ZrOs3B2 (P6/mmm)

This crystal was built from ZrFe3B2 (P6/mmm; itself a constructed crystal) by replacing Fe by Os.

How was it computed?
PBEsol: plane-wave DFT (our DFT code), gave the structure
HSE06: hybrid DFT (our DFT code), at the PBEsol geometry
MACE-MPA-0: machine-learned potential, relaxed for itself

Computing times, on virtual CPUs of a shared AMD EPYC server
Method | k-points | One run
PBEsol (our DFT code) | 9×9×13 | 29 s on 1 CPU
r2SCAN (Quantum ESPRESSO) | 9×9×13 | not given
MS-B86bl (VASP) | 9×9×13 | not given
HSE06 (our DFT code) | 7×7×11 | 36 s on 4 CPUs
RPA@PBEsol (VASP) | n/a | not given
MACE-MPA-0 | n/a | under 1 s on 1 CPU
One run is the wall time to compute the 6-atom cell from scratch, at fixed geometry with those k-points, plus any analysis of its bands, orbitals and charges, which differs between methods. The RPA's time for a cell covers about twenty starts of its program, on the primitive cell and several k-meshes, which count as one run.

A machine-learned potential finds that this structure, once disturbed, distorts and gains at least 12 meV per atom. HSE06 tends to make a metal's bands too wide and its moments too large, so a GGA is often nearer to measurement. The density of states is a broadened average over interpolated bands, and can be 20% or more from the value at the Fermi level itself.

Where are the atoms?
The crystal is hexagonal, P6/mmm (No. 191), with a = 5.466 Å, c = 2.943 Å. Its sites are B 2c (1/3, 2/3, 0); Os 3g (0, 1/2, 1/2); Zr 1a (0, 0, 0).

What does the calculation predict?
Property | PBEsol | HSE06 | MACE-MPA-0
Formation energy (eV/atom) | −0.341 | n/a | −0.329
Volume per atom (Å³) | 12.70 | n/a | 12.96
Bulk modulus (GPa) | n/a | n/a | 263
Density of states within 0.4 eV of E_F (states/eV per atom) | 0.61 | 0.54 | n/a

It has no band gap in PBEsol, and the states at the Fermi level are mainly Os d. It has none in HSE06 either.

What is known of its stability?
At 0 K, MACE-MPA-0 finds it unstable, with imaginary vibration at the zone centre (down to 97i cm⁻¹). The RPA's numerical error is about 5 meV per atom in a crystal with a clear gap and 15 in one without (40 in a magnetic metal), or at times three times that, so it doesn't resolve smaller differences. In RPA@PBEsol (VASP), at the PBEsol geometry and so with some strain energy, this crystal's formation energy from the elements is −0.312 eV/atom.